Relaxed crystal structures

V3Se4 (P63/m), relaxed in PBEsol:
{"group": "P6_3/m", "cell": {"a": 9.429, "c": 3.305}, "sites": [["V", "6h", 0.4895, 0.1108, 0.25], ["Se", "2c", "1/3", "2/3", 0.25], ["Se", "6h", 0.34, 0.283, 0.25]]}

KV5Se8 (C2/m), relaxed in r2SCAN:
{"group": "C2/m", "cell": {"a": 18.632, "b": 3.7, "c": 8.911, "beta": 104.79}, "sites": [["K", "2a", 0, 0, 0], ["V", "2d", 0, 0.5, 0.5], ["V", "4i", 0.1517, 0, 0.4868], ["V", "4i", 0.2121, 0, 0.8515], ["Se", "4i", 0.0733, 0, 0.6706], ["Se", "4i", 0.7395, 0, 0.6591], ["Se", "4i", 0.4144, 0, 0.6823], ["Se", "4i", 0.3383, 0, 1.0094]]}

V11Se16 (P-1), relaxed in PBEsol:
{"group": "P-1", "cell": {"a": 6.056, "b": 13.211, "c": 8.344, "alpha": 53.51, "beta": 112.8, "gamma": 89.98}, "sites": [["V", "1a", 0, 0, 0], ["V", "2i", -0.0007, 0.2469, 0.9995], ["V", "2i", 0.1941, 0.804, 0.5153], ["V", "2i", 0.1971, 0.0668, 0.5076], ["V", "2i", 0.2003, 0.5553, 0.5126], ["V", "2i", 0.1976, 0.3083, 0.5053], ["Se", "2i", 0.307, 0.0173, 0.2853], ["Se", "2i", 0.3089, 0.7687, 0.2846], ["Se", "2i", 0.3053, 0.2732, 0.2742], ["Se", "2i", 0.3047, 0.5206, 0.2778], ["Se", "2i", 0.7628, 0.9191, 0.2104], ["Se", "2i", 0.762, 0.1675, 0.2143], ["Se", "2i", 0.7647, 0.6719, 0.2135], ["Se", "2i", 0.7725, 0.4238, 0.2078]]}

Ti2V9Se16 (P-1), relaxed in PBEsol:
{"group": "P-1", "cell": {"a": 6.074, "b": 13.461, "c": 6.925, "alpha": 76.22, "beta": 117.76, "gamma": 90.32}, "sites": [["V", "1a", 0, 0, 0], ["V", "2i", 0.0065, 0.2387, 0.0001], ["V", "2i", 0.1914, 0.9365, 0.5116], ["V", "2i", 0.1913, 0.1817, 0.5052], ["V", "2i", 0.2058, 0.692, 0.512], ["Ti", "2i", 0.2378, 0.4373, 0.5037], ["Se", "2i", 0.3106, 0.0867, 0.2818], ["Se", "2i", 0.3103, 0.8439, 0.2828], ["Se", "2i", 0.303, 0.3337, 0.2699], ["Se", "2i", 0.2791, 0.5973, 0.2547], ["Se", "2i", 0.7637, 0.9734, 0.212], ["Se", "2i", 0.7605, 0.2204, 0.2081], ["Se", "2i", 0.7668, 0.7252, 0.222], ["Se", "2i", 0.7815, 0.4688, 0.2277]]}

V5Se8 (P-1), relaxed in PBEsol:
{"group": "P-1", "cell": {"a": 6.846, "b": 13.133, "c": 8.277, "alpha": 53.66, "beta": 128.2, "gamma": 118.56}, "sites": [["V", "2i", 0.0024, 0.1223, -0.0023], ["V", "2i", 0.1953, 0.985, 0.5098], ["V", "2i", 0.1943, 0.7314, 0.5147], ["V", "2i", 0.2086, 0.2374, 0.5057], ["V", "2i", 0.2126, 0.484, 0.5063], ["Se", "2i", 0.3129, 0.9716, 0.2842], ["Se", "2i", 0.3105, 0.2235, 0.2763], ["Se", "2i", 0.3004, 0.7212, 0.2788], ["Se", "2i", 0.3033, 0.4722, 0.2709], ["Se", "2i", 0.7789, 0.2394, 0.2098], ["Se", "2i", 0.7624, 0.9842, 0.2109], ["Se", "2i", 0.7583, 0.7354, 0.2128], ["Se", "2i", 0.7799, 0.49, 0.216]]}
